Relaxed structures: Fm-3m Pt(110) on P63mc GaN(11-20)

8 cells of Pt(110) on 3 of GaN(11-20), with [1-10] along [1-100]; the film is strained by −1.0% and −1.2% in the plane and +2.0% along its normal. The learned potential PET-MAD placed the film on the substrate, for up to three pairs of terminations. DFT then relaxed up to 6 Å on each side of the interface, with the rest of the substrate held and the rest of the film rigid, and the same atoms of each slab alone.

The interface (Ga72N72Pt72), relaxed in r2SCAN+rVV10:
216
Lattice="0 5.512 0 -15.5482 0 0 0 0 44.8" pbc="T T F"
N -12.298 0.934 7.104
N -7.115 0.934 7.104
N -1.933 0.934 7.104
N -14.89 4.575 7.105
N -9.708 4.575 7.105
N -4.525 4.575 7.105
Ga -10.491 0.725 7.332
Ga -5.309 0.725 7.332
Ga -0.126 0.725 7.332
Ga -13.083 4.783 7.33
Ga -7.901 4.783 7.33
Ga -2.718 4.783 7.33
N -14.906 1.835 8.691
N -9.723 1.835 8.691
N -4.54 1.835 8.691
Ga -12.957 1.857 8.653
Ga -7.774 1.857 8.653
Ga -2.591 1.857 8.653
N -12.315 3.675 8.691
Ga -10.367 3.653 8.652
N -7.133 3.675 8.691
Ga -5.184 3.653 8.652
N -1.95 3.675 8.691
Ga -0.002 3.653 8.652
N -12.325 0.927 10.28
Ga -10.371 0.911 10.308
N -7.143 0.927 10.28
Ga -5.188 0.911 10.308
N -1.96 0.927 10.28
Ga -0.005 0.911 10.308
N -14.917 4.583 10.28
Ga -12.962 4.6 10.308
N -9.734 4.583 10.28
Ga -7.779 4.6 10.308
N -4.551 4.583 10.28
Ga -2.597 4.6 10.308
N -14.909 1.837 11.875
Ga -12.957 1.837 11.875
N -9.727 1.837 11.875
Ga -7.774 1.837 11.875
N -4.544 1.837 11.875
Ga -2.592 1.837 11.875
N -12.318 3.675 11.875
Ga -10.366 3.675 11.875
N -7.135 3.675 11.875
Ga -5.183 3.675 11.875
N -1.953 3.675 11.875
Ga 0 3.675 11.875
N -12.318 0.919 13.466
Ga -10.366 0.919 13.466
N -7.135 0.919 13.466
Ga -5.183 0.919 13.466
N -1.953 0.919 13.466
Ga 0 0.919 13.466
N -14.909 4.593 13.466
Ga -12.957 4.593 13.466
N -9.727 4.593 13.466
Ga -7.774 4.593 13.466
N -4.544 4.593 13.466
Ga -2.592 4.593 13.466
N -14.909 1.837 15.057
Ga -12.957 1.837 15.057
N -9.727 1.837 15.057
Ga -7.774 1.837 15.057
N -4.544 1.837 15.057
Ga -2.592 1.837 15.057
N -12.318 3.675 15.057
Ga -10.366 3.675 15.057
N -7.135 3.675 15.057
Ga -5.183 3.675 15.057
N -1.953 3.675 15.057
Ga 0 3.675 15.057
N -12.318 0.919 16.649
Ga -10.366 0.919 16.649
N -7.135 0.919 16.649
Ga -5.183 0.919 16.649
N -1.953 0.919 16.649
Ga 0 0.919 16.649
N -14.909 4.593 16.649
Ga -12.957 4.593 16.649
N -9.727 4.593 16.649
Ga -7.774 4.593 16.649
N -4.544 4.593 16.649
Ga -2.592 4.593 16.649
N -14.909 1.837 18.24
Ga -12.957 1.837 18.24
N -9.727 1.837 18.24
Ga -7.774 1.837 18.24
N -4.544 1.837 18.24
Ga -2.592 1.837 18.24
N -12.318 3.675 18.24
Ga -10.366 3.675 18.24
N -7.135 3.675 18.24
Ga -5.183 3.675 18.24
N -1.953 3.675 18.24
Ga 0 3.675 18.24
N -12.314 0.915 19.815
Ga -10.362 0.919 19.827
N -7.136 0.926 19.832
Ga -5.186 0.918 19.822
N -1.952 0.916 19.826
Ga 0 0.912 19.836
N -14.91 4.586 19.832
Ga -12.961 4.595 19.822
N -9.726 4.596 19.827
Ga -7.775 4.6 19.835
N -4.54 4.598 19.815
Ga -2.588 4.594 19.827
N -14.911 1.815 21.437
Ga -12.963 1.846 21.379
N -9.722 1.845 21.409
N -4.549 1.835 21.411
Ga -2.597 1.84 21.408
Ga -7.777 1.861 21.419
N -12.324 3.678 21.411
Ga -10.371 3.673 21.408
N -7.137 3.698 21.437
Ga -5.189 3.667 21.379
N -1.949 3.667 21.409
Ga -0.003 3.652 21.419
N -12.258 0.901 22.935
N -4.484 4.611 22.934
Ga -10.321 0.906 23.006
N -7.154 0.937 23.003
Ga -5.221 0.888 22.987
N -1.953 0.922 22.994
N -14.928 4.575 23.003
Ga -12.995 4.625 22.987
N -9.727 4.591 22.994
Ga -2.547 4.607 23.006
Ga -0.011 0.879 23.054
Ga -7.785 4.634 23.054
Ga -12.902 1.92 24.374
Ga -5.128 3.593 24.374
N -14.818 1.814 24.542
N -9.662 1.89 24.527
N -1.888 3.623 24.527
N -7.044 3.699 24.542
N -4.61 1.78 24.565
Ga -2.659 1.81 24.56
Ga -7.715 1.894 24.64
Ga -15.489 3.619 24.64
N -12.385 3.733 24.565
Ga -10.433 3.703 24.56
Pt -5.896 1.352 26.277
Pt -13.67 4.162 26.277
Pt -13.918 1.357 26.472
Pt -9.945 1.478 26.537
Pt -2.171 4.036 26.537
Pt -6.143 4.157 26.472
Pt -2.098 1.211 26.777
Pt -9.872 4.304 26.776
Pt -11.903 0.07 27.845
Pt -7.878 0.139 27.824
Pt -4.129 5.445 27.845
Pt -0.104 5.376 27.824
Pt -4.092 2.698 27.89
Pt -0.184 2.704 27.887
Pt -11.866 2.817 27.891
Pt -7.958 2.811 27.887
Pt -13.802 1.373 29.269
Pt -9.899 1.385 29.273
Pt -5.999 1.39 29.296
Pt -13.773 4.126 29.296
Pt -6.028 4.142 29.269
Pt -2.125 4.13 29.273
Pt -2.133 1.372 29.436
Pt -9.907 4.143 29.436
Pt -11.86 0.018 30.718
Pt -7.946 0.016 30.709
Pt -11.871 2.746 30.744
Pt -7.941 2.751 30.74
Pt -4.097 2.77 30.743
Pt -0.167 2.765 30.74
Pt -4.086 5.498 30.718
Pt -0.172 5.5 30.709
Pt -13.793 1.38 32.155
Pt -9.906 1.38 32.155
Pt -6.019 1.38 32.155
Pt -2.132 1.38 32.155
Pt -13.793 4.136 32.155
Pt -9.906 4.136 32.155
Pt -6.019 4.136 32.155
Pt -2.132 4.136 32.155
Pt -11.85 0.002 33.547
Pt -7.963 0.002 33.547
Pt -4.076 0.002 33.547
Pt -0.189 0.002 33.547
Pt -11.85 2.758 33.547
Pt -7.963 2.758 33.547
Pt -4.076 2.758 33.547
Pt -0.189 2.758 33.547
Pt -13.793 1.379 34.966
Pt -9.906 1.379 34.966
Pt -6.019 1.379 34.966
Pt -2.132 1.379 34.966
Pt -13.793 4.136 34.966
Pt -9.906 4.136 34.966
Pt -6.019 4.136 34.966
Pt -2.132 4.136 34.966
Pt -11.846 0 36.466
Pt -7.959 0 36.466
Pt -4.072 0 36.466
Pt -0.185 0 36.466
Pt -11.846 2.756 36.466
Pt -7.959 2.756 36.466
Pt -4.072 2.756 36.466
Pt -0.185 2.756 36.466
Pt -13.789 1.377 37.692
Pt -9.902 1.377 37.692
Pt -6.014 1.377 37.692
Pt -2.127 1.377 37.692
Pt -13.789 4.133 37.692
Pt -9.902 4.133 37.692
Pt -6.014 4.133 37.692
Pt -2.127 4.133 37.692

The strained slab of Fm-3m Pt(110) alone (Pt72), relaxed in r2SCAN+rVV10:
72
Lattice="0 5.512 0 -15.5482 0 0 0 0 25.6" pbc="T T F"
Pt -13.803 1.382 7.281
Pt -9.92 1.382 7.281
Pt -6.03 1.382 7.281
Pt -2.146 1.381 7.28
Pt -13.803 4.138 7.281
Pt -9.92 4.138 7.281
Pt -6.03 4.138 7.28
Pt -2.146 4.138 7.28
Pt -11.863 0.004 8.511
Pt -7.975 0.004 8.503
Pt -4.088 0.004 8.509
Pt -0.201 0.004 8.501
Pt -11.863 2.76 8.51
Pt -7.976 2.76 8.502
Pt -4.088 2.76 8.509
Pt -0.201 2.759 8.502
Pt -13.809 1.382 10.012
Pt -9.919 1.382 10.012
Pt -6.034 1.382 10.012
Pt -2.145 1.382 10.011
Pt -13.809 4.138 10.012
Pt -9.919 4.138 10.012
Pt -6.034 4.138 10.012
Pt -2.145 4.138 10.011
Pt -11.865 0.004 11.386
Pt -7.977 0.004 11.385
Pt -4.09 0.004 11.386
Pt -0.204 0.004 11.385
Pt -11.865 2.76 11.386
Pt -7.977 2.76 11.385
Pt -4.09 2.76 11.386
Pt -0.204 2.76 11.385
Pt -13.809 1.383 12.807
Pt -9.922 1.383 12.807
Pt -6.035 1.383 12.807
Pt -2.147 1.383 12.807
Pt -13.809 4.139 12.807
Pt -9.922 4.139 12.807
Pt -6.035 4.139 12.807
Pt -2.147 4.139 12.807
Pt -11.865 0.004 14.2
Pt -7.978 0.004 14.2
Pt -4.091 0.004 14.2
Pt -0.204 0.004 14.2
Pt -11.865 2.76 14.2
Pt -7.978 2.76 14.2
Pt -4.091 2.76 14.2
Pt -0.204 2.76 14.2
Pt -13.809 1.382 15.618
Pt -9.921 1.382 15.618
Pt -6.034 1.382 15.618
Pt -2.147 1.382 15.618
Pt -13.809 4.138 15.618
Pt -9.921 4.138 15.618
Pt -6.034 4.138 15.618
Pt -2.147 4.138 15.618
Pt -11.862 0.002 17.119
Pt -7.974 0.002 17.119
Pt -4.087 0.002 17.119
Pt -0.2 0.002 17.119
Pt -11.862 2.758 17.119
Pt -7.974 2.758 17.119
Pt -4.087 2.758 17.119
Pt -0.2 2.758 17.119
Pt -13.804 1.379 18.344
Pt -9.917 1.379 18.344
Pt -6.03 1.379 18.344
Pt -2.143 1.379 18.344
Pt -13.804 4.135 18.344
Pt -9.917 4.135 18.344
Pt -6.03 4.135 18.344
Pt -2.143 4.135 18.344
